Relaxed point defects in La4Y2O6P3Cu3 (Cmc21)

Each is one defect in a periodic cell, named by the atoms that it adds and removes. Nearby atoms may have rearranged, and its site needn't be the most stable one. Unless it was free, the lattice is the bulk crystal's, which may come from another functional.

Cu in place of one P atom (Cu19La24O36P17Y12, charge -4), relaxed in r2SCAN:
108
Lattice="5.9707 10.3412 0 5.9707 -10.3412 0 0 0 -14.8835" pbc="T T T"
O 2.182 1.137 -13.875
O 9.762 1.139 -13.873
O 5.969 1.263 -13.869
O 3.878 4.534 -13.872
O 8.061 4.534 -13.87
O 5.971 7.99 -13.885
O 5.97 -5.565 -13.84
O 3.906 -2.368 -13.826
O 8.031 -2.371 -13.826
Y 3.977 -4.6 -13.319
Y 7.964 -4.601 -13.322
Y 1.875 -1.104 -13.259
Y 10.068 -1.107 -13.258
Y 3.993 2.299 -13.341
Y 7.95 2.297 -13.338
La 5.971 5.706 -13.278
La 5.971 -8.17 -13.16
La 5.968 -1.143 -13.247
Cu 5.972 -5.732 -11.216
Cu 3.957 -2.31 -11.242
Cu 7.983 -2.312 -11.24
Cu 2.062 1.178 -11.176
Cu 5.973 1.151 -11.178
Cu 9.887 1.168 -11.182
Cu 3.979 4.576 -11.197
Cu 7.969 4.574 -11.195
Cu 5.968 7.969 -11.188
P 5.966 -3.448 -11.096
P 4.002 0.009 -11.106
P 7.938 0.007 -11.108
P 5.97 3.424 -11.106
P 2.014 3.479 -11.11
P 9.927 3.472 -11.109
P 3.968 6.857 -11.125
P 7.967 6.857 -11.123
Cu 5.975 10.322 -11.134
La 5.973 -8.099 -8.988
La 1.94 -1.11 -9.041
La 9.997 -1.109 -9.033
La 3.956 -4.582 -8.909
La 7.98 -4.582 -8.903
La 5.969 -1.163 -8.914
La 3.957 2.296 -8.882
La 7.989 2.292 -8.885
La 5.972 5.729 -8.884
O 5.969 -5.697 -8.193
O 4.005 -2.313 -8.172
O 7.943 -2.316 -8.172
O 5.969 1.159 -8.179
O 3.984 4.593 -8.152
O 7.953 4.588 -8.153
O 5.968 7.983 -8.17
O 2.023 1.178 -8.146
O 9.923 1.176 -8.146
O 5.969 -8.151 -6.406
O 3.866 -4.548 -6.4
O 8.071 -4.546 -6.4
O 5.97 -1.239 -6.405
O 2.081 -1.09 -6.407
O 9.858 -1.088 -6.408
O 3.894 2.355 -6.389
O 8.052 2.354 -6.39
O 5.969 5.625 -6.398
La 5.968 -5.747 -5.855
Y 3.968 -2.291 -5.94
Y 7.969 -2.29 -5.938
Y 1.974 1.14 -5.923
Y 9.964 1.142 -5.921
Y 3.986 4.595 -5.895
Y 7.95 4.593 -5.896
La 5.968 8.064 -5.855
La 5.971 1.151 -5.823
Cu 3.969 -4.581 -3.764
Cu 7.966 -4.582 -3.765
Cu 5.968 -1.164 -3.75
Cu 1.999 -1.138 -3.76
Cu 9.936 -1.137 -3.756
Cu 3.955 2.304 -3.762
Cu 7.982 2.303 -3.757
P 5.971 -10.335 -3.66
Cu 5.968 -8.052 -3.744
P 3.983 -6.896 -3.666
P 1.997 -3.446 -3.666
P 5.971 -3.442 -3.667
P 9.944 -3.446 -3.669
P 3.974 -0.008 -3.664
P 7.968 -0.007 -3.661
P 1.988 3.445 -3.665
P 5.972 3.453 -3.681
Cu 5.968 5.746 -3.748
La 5.967 -5.725 -1.382
La 3.962 -2.302 -1.39
La 7.978 -2.304 -1.388
La 1.975 1.126 -1.383
La 9.964 1.13 -1.382
La 5.967 1.173 -1.44
La 3.967 4.586 -1.447
La 7.972 4.582 -1.445
La 5.968 8.083 -1.39
O 5.968 -1.124 -0.757
O 3.997 2.308 -0.753
O 7.943 2.306 -0.75
O 5.969 5.713 -0.795
O 5.972 -8 -0.73
O 3.956 -4.603 -0.727
O 7.981 -4.604 -0.729
O 2.015 -1.176 -0.71
O 9.927 -1.176 -0.708

Cu in place of one P atom (Cu19La24O36P17Y12, charge +1, atomic moments summing to 0.5 μB), relaxed in r2SCAN:
108
Lattice="5.9707 10.3412 0 5.9707 -10.3412 0 0 0 -14.8835" pbc="T T T"
O 5.969 -5.637 -13.854
O 8.053 4.545 -13.851
O 3.885 4.563 -13.855
O 5.95 8.142 -13.856
O 3.879 -2.331 -13.806
O 8.049 -2.346 -13.845
O 2.112 1.084 -13.807
O 9.858 1.106 -13.85
O 5.951 1.256 -13.82
Y 3.982 -4.613 -13.361
Y 7.957 -4.592 -13.352
Y 7.965 2.3 -13.354
La 5.962 -8.041 -13.279
Y 1.943 -1.168 -13.34
La 6.002 -1.155 -13.267
Y 9.949 -1.14 -13.346
Y 3.981 2.345 -13.344
La 5.96 5.75 -13.285
Cu 5.979 -5.747 -11.179
Cu 3.973 -2.453 -11.22
Cu 7.992 -2.316 -11.193
Cu 9.945 1.148 -11.196
Cu 1.952 1.15 -11.231
Cu 6.057 1.191 -11.182
Cu 3.969 4.601 -11.189
Cu 7.961 4.58 -11.198
Cu 5.951 8.043 -11.177
P 3.97 -6.875 -11.102
P 5.995 -3.445 -11.104
P 9.945 -3.447 -11.091
Cu 3.999 -0.012 -11.114
P 7.983 -0.006 -11.1
P 11.929 -0.016 -11.111
P 2.013 3.455 -11.107
P 5.949 3.451 -11.11
P 7.936 6.911 -11.101
La 5.978 -8.066 -8.857
La 1.983 -1.152 -8.864
La 9.941 -1.135 -8.863
La 3.967 2.313 -8.867
La 3.966 -4.589 -8.846
La 7.983 -4.597 -8.849
La 6.01 -1.18 -8.848
La 7.982 2.301 -8.849
La 5.968 5.725 -8.847
O 5.97 -5.746 -8.188
O 3.987 -2.275 -8.168
O 2.004 1.137 -8.165
O 5.964 1.139 -8.189
O 9.957 1.156 -8.155
O 3.986 4.577 -8.156
O 7.961 4.596 -8.153
O 5.98 8.039 -8.186
O 7.969 -2.307 -8.149
O 5.979 -8.156 -6.409
O 3.886 -4.534 -6.405
O 8.063 -4.549 -6.398
O 5.982 -1.265 -6.397
O 2.082 -1.099 -6.4
O 9.86 -1.091 -6.401
O 3.886 2.348 -6.399
O 8.058 2.351 -6.4
O 5.969 5.632 -6.401
Y 3.983 -2.29 -5.886
Y 7.967 -2.299 -5.871
Y 1.992 1.147 -5.884
Y 9.957 1.151 -5.878
Y 3.984 4.589 -5.873
Y 7.958 4.599 -5.876
La 5.972 -5.746 -5.809
La 5.969 1.146 -5.812
La 5.971 8.044 -5.805
Cu 3.966 -4.582 -3.76
Cu 7.97 -4.586 -3.764
Cu 2.001 -1.137 -3.76
Cu 9.936 -1.134 -3.762
Cu 3.965 2.306 -3.76
Cu 7.971 2.309 -3.762
P 5.973 -10.331 -3.663
Cu 5.969 -8.051 -3.743
P 1.997 -3.449 -3.659
P 5.97 -3.438 -3.663
P 9.944 -3.449 -3.663
Cu 5.968 -1.157 -3.746
P 3.975 -0.005 -3.657
P 7.965 -0.001 -3.659
P 1.996 3.442 -3.661
P 9.946 3.445 -3.663
P 5.971 3.453 -3.665
Cu 5.968 5.737 -3.748
La 7.971 -2.298 -1.451
La 3.96 4.596 -1.456
La 7.97 4.595 -1.45
La 5.961 8.066 -1.45
La 5.972 -5.721 -1.448
La 3.959 -2.294 -1.432
La 2.008 1.142 -1.435
La 9.931 1.144 -1.449
La 5.962 1.171 -1.434
O 5.969 5.747 -0.76
O 5.978 -8.046 -0.748
O 3.98 -4.584 -0.722
O 7.956 -4.589 -0.726
O 1.977 -1.149 -0.718
O 5.969 -1.145 -0.745
O 9.944 -1.141 -0.722
O 3.976 2.31 -0.72
O 7.949 2.296 -0.72

Cu in place of one P atom (Cu19La24O36P17Y12, charge -1, atomic moments summing to 0.5 μB), relaxed in r2SCAN:
108
Lattice="5.9707 10.3412 0 5.9707 -10.3412 0 0 0 -14.8835" pbc="T T T"
O 2.137 1.105 -13.879
O 9.797 1.111 -13.883
O 5.968 1.268 -13.866
O 3.888 4.552 -13.855
O 8.051 4.551 -13.857
O 5.97 8.112 -13.855
O 5.97 -5.631 -13.837
O 3.898 -2.36 -13.842
O 8.045 -2.36 -13.843
Y 3.988 -4.605 -13.334
Y 7.95 -4.602 -13.336
Y 1.981 -1.134 -13.309
La 5.973 -1.132 -13.256
Y 9.964 -1.124 -13.303
Y 3.988 2.298 -13.35
Y 7.952 2.299 -13.348
La 5.973 5.733 -13.289
La 5.964 -8.137 -13.198
Cu 5.973 -5.751 -11.199
Cu 3.99 -2.313 -11.205
Cu 7.961 -2.308 -11.204
Cu 2.079 1.136 -11.186
Cu 9.875 1.139 -11.182
Cu 5.97 1.178 -11.172
Cu 3.96 4.588 -11.194
Cu 7.974 4.584 -11.194
Cu 5.98 7.926 -11.21
Cu 5.965 -10.329 -11.113
P 5.975 -3.467 -11.104
P 2.018 -3.431 -11.103
P 9.93 -3.422 -11.102
P 4.014 0.004 -11.1
P 7.925 0.011 -11.103
P 1.996 3.448 -11.105
P 5.963 3.463 -11.107
P 9.937 3.456 -11.103
La 5.966 -8.12 -8.922
La 3.974 -4.601 -8.869
La 7.969 -4.596 -8.864
La 5.977 -1.157 -8.886
La 2.009 -1.127 -8.897
La 9.945 -1.115 -8.909
La 3.966 2.305 -8.86
La 7.975 2.307 -8.863
La 5.971 5.736 -8.856
O 5.974 -5.741 -8.186
O 3.999 -2.31 -8.156
O 7.953 -2.309 -8.159
O 5.969 1.158 -8.175
O 5.974 8.036 -8.185
O 2.026 1.161 -8.133
O 9.911 1.168 -8.13
O 3.986 4.604 -8.149
O 7.954 4.605 -8.149
O 5.97 -8.17 -6.401
O 3.887 -4.549 -6.394
O 8.057 -4.547 -6.393
O 5.975 -1.248 -6.397
O 2.091 -1.095 -6.391
O 9.856 -1.091 -6.394
O 3.894 2.364 -6.383
O 8.044 2.365 -6.382
O 5.971 5.643 -6.397
Y 3.987 -2.297 -5.898
Y 7.961 -2.294 -5.9
Y 1.988 1.15 -5.89
Y 9.95 1.152 -5.888
Y 3.985 4.603 -5.881
Y 7.956 4.603 -5.881
La 5.971 -5.762 -5.828
La 5.97 1.151 -5.81
La 5.97 8.057 -5.825
Cu 3.971 -4.585 -3.759
Cu 7.968 -4.585 -3.76
Cu 2.003 -1.137 -3.761
Cu 9.935 -1.136 -3.759
Cu 3.963 2.311 -3.764
Cu 7.973 2.312 -3.764
Cu 5.968 -8.057 -3.744
P 2 -3.447 -3.66
P 5.972 -3.443 -3.657
P 9.944 -3.447 -3.661
Cu 5.97 -1.162 -3.745
P 0.001 0.004 -3.653
P 3.978 -0.004 -3.659
P 7.966 -0.003 -3.657
P 1.991 3.444 -3.656
P 9.951 3.444 -3.659
P 5.971 3.46 -3.664
Cu 5.969 5.745 -3.745
La 5.967 -5.749 -1.403
La 3.963 -2.3 -1.422
La 7.978 -2.301 -1.421
La 2.005 1.144 -1.425
La 9.929 1.147 -1.427
La 5.966 1.172 -1.446
La 3.96 4.596 -1.446
La 7.978 4.594 -1.448
La 5.967 8.068 -1.423
O 5.972 -1.14 -0.754
O 5.971 5.738 -0.767
O 5.968 -8.065 -0.727
O 3.984 -4.598 -0.721
O 7.954 -4.6 -0.722
O 1.985 -1.151 -0.719
O 9.955 -1.146 -0.717
O 3.993 2.316 -0.739
O 7.94 2.316 -0.74

Cu in place of one P atom (Cu19La24O36P17Y12, charge -3, atomic moments summing to 0.5 μB), relaxed in r2SCAN:
108
Lattice="5.9707 10.3412 0 5.9707 -10.3412 0 0 0 -14.8835" pbc="T T T"
O 2.144 1.111 -13.876
O 9.796 1.112 -13.875
O 5.97 1.265 -13.866
O 3.886 4.535 -13.866
O 8.055 4.535 -13.866
O 5.971 8.062 -13.883
O 5.97 -5.59 -13.833
O 3.901 -2.366 -13.83
O 8.037 -2.368 -13.833
Y 3.975 -4.607 -13.311
Y 7.965 -4.606 -13.313
Y 3.982 2.291 -13.333
Y 7.961 2.292 -13.331
La 5.972 5.732 -13.267
Y 1.929 -1.125 -13.235
La 5.97 -1.136 -13.238
Y 10.01 -1.128 -13.237
La 5.971 -8.147 -13.137
Cu 5.971 -5.729 -11.2
Cu 3.963 -2.309 -11.22
Cu 7.976 -2.311 -11.216
Cu 2.062 1.182 -11.166
Cu 5.974 1.155 -11.171
Cu 9.888 1.173 -11.173
Cu 3.98 4.582 -11.195
Cu 7.967 4.58 -11.193
Cu 5.968 7.981 -11.192
P 5.967 -3.448 -11.096
Cu 0.005 -0.007 -11.115
P 4.001 0.012 -11.109
P 7.94 0.01 -11.108
P 5.97 3.429 -11.108
P 2.015 3.481 -11.109
P 9.926 3.474 -11.109
P 3.967 6.864 -11.125
P 7.967 6.865 -11.12
La 5.973 -8.096 -8.967
La 1.943 -1.11 -9.021
La 9.999 -1.107 -9.018
La 3.958 -4.58 -8.898
La 7.982 -4.58 -8.892
La 5.97 -1.158 -8.903
La 3.96 2.302 -8.873
La 7.986 2.298 -8.877
La 5.973 5.728 -8.878
O 5.971 -5.7 -8.186
O 3.999 -2.306 -8.167
O 7.947 -2.308 -8.168
O 5.97 1.16 -8.173
O 5.967 7.987 -8.167
O 2.025 1.181 -8.138
O 9.922 1.18 -8.139
O 3.985 4.597 -8.146
O 7.955 4.593 -8.147
O 5.971 -8.158 -6.391
O 3.874 -4.542 -6.392
O 8.066 -4.54 -6.391
O 5.972 -1.245 -6.397
O 2.074 -1.088 -6.395
O 9.866 -1.086 -6.396
O 3.898 2.36 -6.378
O 8.047 2.358 -6.379
O 5.972 5.622 -6.388
Y 3.967 -2.286 -5.931
Y 7.974 -2.284 -5.93
Y 1.982 1.146 -5.913
Y 9.96 1.146 -5.912
Y 3.984 4.601 -5.887
Y 7.957 4.6 -5.889
La 5.969 -5.749 -5.844
La 5.971 1.148 -5.815
La 5.97 8.058 -5.846
Cu 3.97 -4.581 -3.755
Cu 7.967 -4.581 -3.756
Cu 2.001 -1.137 -3.759
Cu 9.938 -1.137 -3.755
Cu 3.958 2.307 -3.762
Cu 7.98 2.306 -3.76
Cu 5.969 -8.054 -3.743
P 3.983 -6.895 -3.653
P 1.998 -3.447 -3.651
P 5.971 -3.443 -3.65
P 9.945 -3.447 -3.655
Cu 5.969 -1.165 -3.743
P 3.977 -0.007 -3.653
P 5.972 3.453 -3.664
Cu 5.969 5.743 -3.745
P 5.972 -10.336 -3.648
P 7.967 -0.007 -3.648
P 1.99 3.447 -3.65
La 5.966 -5.739 -1.381
La 3.957 -2.296 -1.392
La 7.985 -2.303 -1.392
La 1.996 1.137 -1.402
La 9.947 1.143 -1.4
La 5.967 1.171 -1.436
La 3.967 4.589 -1.438
La 7.976 4.583 -1.439
La 5.967 8.063 -1.409
O 5.972 5.723 -0.777
O 5.974 -8.052 -0.72
O 3.97 -4.598 -0.719
O 7.967 -4.603 -0.72
O 1.978 -1.152 -0.702
O 5.972 -1.138 -0.748
O 9.96 -1.148 -0.701
O 3.993 2.306 -0.741
O 7.945 2.303 -0.74

Cu in place of one La atom (Cu19La23O36P18Y12, charge -2), loosely relaxed in r2SCAN:
108
Lattice="5.9707 10.3412 0 5.9707 -10.3412 0 0 0 -14.8835" pbc="T T T"
O 5.97 -5.236 -13.911
O 3.896 -2.345 -13.865
O 8.041 -2.345 -13.866
O 2.43 0.893 -13.904
O 9.499 0.887 -13.911
O 5.968 1.247 -13.866
O 3.91 4.559 -13.853
O 8.029 4.559 -13.854
O 5.968 8.122 -13.862
Y 3.976 -4.575 -13.363
Y 7.965 -4.575 -13.364
Y 2.002 -1.17 -13.366
Y 9.934 -1.17 -13.366
Y 4.004 2.294 -13.361
Y 7.934 2.291 -13.362
La 5.97 -1.149 -13.278
La 5.968 5.746 -13.284
Cu 5.971 -8.041 -11.915
Cu 5.974 -5.701 -11.306
Cu 2.035 1.114 -11.33
Cu 9.91 1.113 -11.319
Cu 3.966 4.584 -11.254
Cu 7.976 4.584 -11.254
Cu 3.974 -2.309 -11.198
Cu 7.969 -2.308 -11.194
Cu 5.972 1.153 -11.179
Cu 5.971 8.056 -11.239
P 5.97 -10.334 -11.128
P 1.995 -3.442 -11.106
P 5.969 -3.444 -11.054
P 9.943 -3.443 -11.108
P 1.986 3.437 -11.121
P 5.969 3.438 -11.103
P 9.951 3.439 -11.128
P 3.986 -0.005 -11.047
P 7.951 -0.005 -11.046
La 5.968 -8.072 -8.851
La 3.98 -4.606 -8.902
La 7.966 -4.599 -8.903
La 5.968 -1.175 -8.872
La 2.002 -1.132 -8.903
La 9.943 -1.136 -8.901
La 3.961 2.294 -8.905
La 7.986 2.299 -8.902
La 5.969 5.72 -8.897
O 5.974 -5.755 -8.182
O 3.967 -2.309 -8.165
O 7.97 -2.304 -8.164
O 1.989 1.149 -8.155
O 9.95 1.145 -8.154
O 5.972 1.154 -8.191
O 3.977 4.594 -8.176
O 7.96 4.597 -8.176
O 5.971 8.039 -8.206
O 5.971 -8.156 -6.43
O 3.888 -4.548 -6.426
O 8.052 -4.549 -6.426
O 5.97 -1.267 -6.409
O 2.085 -1.095 -6.422
O 9.856 -1.096 -6.421
O 3.882 2.349 -6.424
O 8.058 2.349 -6.423
O 5.969 5.63 -6.426
Y 3.972 -2.306 -5.905
Y 7.966 -2.306 -5.904
Y 1.98 1.154 -5.879
Y 9.959 1.154 -5.88
Y 3.972 4.591 -5.907
Y 7.965 4.593 -5.908
La 5.968 -5.76 -5.803
La 5.969 1.153 -5.832
La 5.971 8.048 -5.836
Cu 3.969 -4.59 -3.761
Cu 7.966 -4.59 -3.761
Cu 5.968 -1.159 -3.765
Cu 1.999 -1.134 -3.766
Cu 9.936 -1.134 -3.765
Cu 3.96 2.305 -3.762
Cu 7.973 2.305 -3.762
Cu 5.968 5.735 -3.793
P 5.971 -10.333 -3.698
P 9.941 -3.451 -3.703
P 1.999 -3.45 -3.705
P 5.97 -3.445 -3.674
P 3.97 -0.001 -3.668
P 7.97 -0.001 -3.669
P 1.996 3.442 -3.687
P 9.941 3.443 -3.688
P 5.97 3.452 -3.71
Cu 5.966 -8.047 -3.639
La 3.965 -2.308 -1.461
La 7.967 -2.304 -1.46
La 5.971 1.175 -1.459
La 3.97 4.589 -1.468
La 7.955 4.601 -1.471
La 5.973 8.05 -1.471
La 5.972 -5.748 -1.336
La 9.955 1.148 -1.337
La 1.975 1.158 -1.335
O 5.963 -8.038 -0.932
O 3.912 -4.588 -0.768
O 8.026 -4.585 -0.768
O 1.968 -1.208 -0.77
O 9.974 -1.218 -0.771
O 5.965 -1.14 -0.767
O 4.017 2.345 -0.765
O 7.92 2.355 -0.768
O 5.962 5.748 -0.779

Cu in place of one La atom (Cu19La23O36P18Y12, charge -1, atomic moments summing to 0.7 μB), loosely relaxed in r2SCAN:
108
Lattice="5.9707 10.3412 0 5.9707 -10.3412 0 0 0 -14.8835" pbc="T T T"
O 5.97 -5.224 -13.904
O 3.899 -2.343 -13.869
O 8.037 -2.343 -13.87
O 2.429 0.89 -13.902
O 9.507 0.89 -13.903
O 5.968 1.244 -13.873
O 3.915 4.559 -13.859
O 8.024 4.558 -13.86
O 5.968 8.117 -13.865
Y 3.969 -4.571 -13.384
Y 7.971 -4.573 -13.385
Y 2.004 -1.177 -13.387
Y 9.934 -1.175 -13.387
Y 4.007 2.289 -13.385
Y 7.932 2.288 -13.384
La 5.969 -1.147 -13.302
La 5.971 5.741 -13.31
Cu 5.972 -8.046 -11.895
Cu 5.973 -5.705 -11.324
Cu 2.038 1.099 -11.334
Cu 9.909 1.101 -11.33
Cu 3.967 4.565 -11.256
Cu 7.978 4.568 -11.253
Cu 3.976 -2.318 -11.192
Cu 7.97 -2.317 -11.192
Cu 5.973 1.145 -11.176
Cu 5.974 8.041 -11.241
P 5.966 -10.324 -11.144
P 3.987 -6.889 -11.143
P 7.945 -6.889 -11.136
P 1.997 -3.438 -11.102
P 5.968 -3.432 -11.052
P 9.939 -3.438 -11.11
P 5.968 3.443 -11.109
P 3.99 0.002 -11.047
P 7.948 0.004 -11.043
La 3.98 -4.607 -8.872
La 7.968 -4.596 -8.871
La 2.006 -1.128 -8.876
La 9.942 -1.137 -8.875
La 3.961 2.293 -8.878
La 7.983 2.305 -8.876
La 5.963 5.719 -8.879
La 5.964 -8.071 -8.823
La 5.964 -1.172 -8.846
O 5.975 -5.757 -8.178
O 3.967 -2.311 -8.159
O 7.968 -2.301 -8.159
O 9.947 1.148 -8.151
O 1.986 1.155 -8.152
O 5.974 1.158 -8.185
O 3.974 4.591 -8.174
O 7.958 4.601 -8.173
O 5.974 8.042 -8.208
O 5.969 -8.156 -6.423
O 3.888 -4.547 -6.423
O 8.052 -4.547 -6.422
O 5.969 -1.266 -6.405
O 2.085 -1.093 -6.421
O 9.854 -1.094 -6.421
O 3.883 2.349 -6.422
O 8.056 2.35 -6.422
O 5.969 5.633 -6.429
Y 3.972 -2.304 -5.889
Y 7.966 -2.304 -5.89
Y 1.979 1.155 -5.866
Y 9.957 1.155 -5.865
Y 3.973 4.592 -5.897
Y 7.964 4.593 -5.896
La 5.968 -5.759 -5.79
La 5.968 1.154 -5.816
La 5.969 8.052 -5.829
Cu 3.969 -4.591 -3.759
Cu 7.967 -4.591 -3.76
Cu 5.967 -1.16 -3.767
Cu 1.997 -1.134 -3.765
Cu 9.938 -1.134 -3.764
Cu 3.96 2.304 -3.761
Cu 7.974 2.304 -3.761
Cu 5.967 5.736 -3.793
P 5.97 -10.331 -3.699
P 1.999 -3.45 -3.711
P 9.941 -3.451 -3.708
P 5.971 -3.446 -3.678
P 3.968 -0.002 -3.67
P 7.971 -0.002 -3.674
P 1.998 3.442 -3.687
P 9.941 3.441 -3.688
P 5.97 3.453 -3.715
Cu 5.967 -8.047 -3.636
La 3.963 -2.311 -1.473
La 7.967 -2.302 -1.473
La 5.975 1.174 -1.474
La 3.975 4.589 -1.482
La 7.954 4.601 -1.483
La 5.973 8.052 -1.482
La 5.976 -5.748 -1.339
La 9.958 1.146 -1.34
La 1.972 1.158 -1.339
O 5.963 -8.035 -0.935
O 3.913 -4.592 -0.773
O 8.031 -4.583 -0.773
O 1.967 -1.209 -0.775
O 9.973 -1.219 -0.775
O 5.964 -1.142 -0.776
O 4.019 2.344 -0.773
O 7.924 2.353 -0.773
O 5.964 5.75 -0.79

Cu in place of one Y atom (Cu19La24O36P18Y11, charge -2), loosely relaxed in r2SCAN:
108
Lattice="5.9707 10.3412 0 5.9707 -10.3412 0 0 0 -14.8835" pbc="T T T"
O 8.054 -2.314 -13.869
O 1.974 1.005 -13.898
O 6.338 1.055 -13.934
O 9.915 1.096 -13.856
O 8.088 4.555 -13.853
O 3.897 4.981 -13.935
O 5.957 8.166 -13.861
O 5.962 -5.64 -13.849
O 3.865 -2.366 -13.845
Y 7.955 -4.536 -13.359
Y 1.972 -1.169 -13.355
Y 9.953 -1.141 -13.35
Y 8.025 2.293 -13.358
La 6.037 -8.042 -13.266
Y 3.988 -4.601 -13.341
La 5.972 -1.123 -13.287
La 5.961 5.736 -13.275
Cu 3.5 1.544 -12.654
Cu 5.905 1.223 -11.325
Cu 3.963 4.515 -11.299
Cu 5.984 -5.733 -11.194
Cu 3.965 -2.311 -11.229
Cu 7.974 -2.289 -11.198
Cu 9.92 1.143 -11.197
Cu 7.991 4.595 -11.205
Cu 5.951 8.031 -11.176
P 3.986 -6.888 -11.09
P 9.926 -3.462 -11.077
P 1.99 -3.436 -11.086
P 5.969 -3.448 -11.102
P 7.932 0.023 -11.075
P 11.886 -0.034 -11.082
P 1.985 3.432 -11.061
P 5.996 3.47 -11.055
P 3.962 -0.013 -11.048
Cu 1.884 1.101 -10.999
La 5.948 -8.053 -8.865
La 3.97 -4.589 -8.883
La 7.985 -4.598 -8.898
La 1.993 -1.162 -8.862
La 5.969 -1.154 -8.888
La 9.927 -1.145 -8.882
La 3.982 2.311 -8.912
La 7.949 2.31 -8.898
La 5.956 5.704 -8.897
O 5.965 -5.739 -8.18
O 3.98 -2.296 -8.16
O 7.95 -2.297 -8.163
O 1.978 1.144 -8.172
O 5.977 1.143 -8.178
O 9.937 1.148 -8.154
O 3.974 4.603 -8.155
O 7.969 4.61 -8.156
O 5.958 8.04 -8.18
O 3.886 2.353 -6.458
O 5.968 -8.154 -6.411
O 3.888 -4.531 -6.405
O 8.06 -4.537 -6.417
O 5.974 -1.255 -6.42
O 2.08 -1.096 -6.41
O 9.846 -1.093 -6.403
O 8.053 2.359 -6.416
O 5.967 5.639 -6.422
Y 3.988 -2.283 -5.892
Y 7.952 -2.296 -5.899
Y 2.007 1.165 -5.9
Y 9.941 1.159 -5.896
Y 3.98 4.584 -5.891
Y 7.952 4.601 -5.897
La 5.979 -5.739 -5.819
La 5.954 1.166 -5.813
La 5.963 8.038 -5.822
Cu 5.985 -8.049 -3.766
Cu 3.969 -4.578 -3.795
Cu 7.978 -4.578 -3.764
Cu 2.006 -1.13 -3.777
Cu 9.938 -1.129 -3.776
Cu 7.982 2.317 -3.766
P 3.989 -6.893 -3.691
P 2 -3.44 -3.686
P 5.976 -3.43 -3.702
P 9.948 -3.443 -3.663
Cu 5.975 -1.145 -3.749
P 0.01 0.013 -3.682
P 3.981 0 -3.698
P 7.971 0.011 -3.666
Cu 3.988 2.32 -3.652
P 2.008 3.453 -3.707
P 5.99 3.472 -3.712
Cu 5.97 5.748 -3.745
La 5.967 -5.721 -1.454
La 3.965 -2.309 -1.456
La 7.963 -2.286 -1.461
La 9.974 1.156 -1.453
La 7.995 4.607 -1.458
La 2.053 1.158 -1.415
La 6.001 1.192 -1.376
La 3.971 4.614 -1.375
La 5.974 8.073 -1.45
O 4.017 2.328 -1.015
O 5.995 -8.016 -0.769
O 7.874 -4.556 -0.771
O 2 -1.184 -0.752
O 5.937 -1.189 -0.797
O 8.055 2.36 -0.768
O 6.044 5.77 -0.793
O 3.998 -4.588 -0.737
O 9.951 -1.137 -0.738
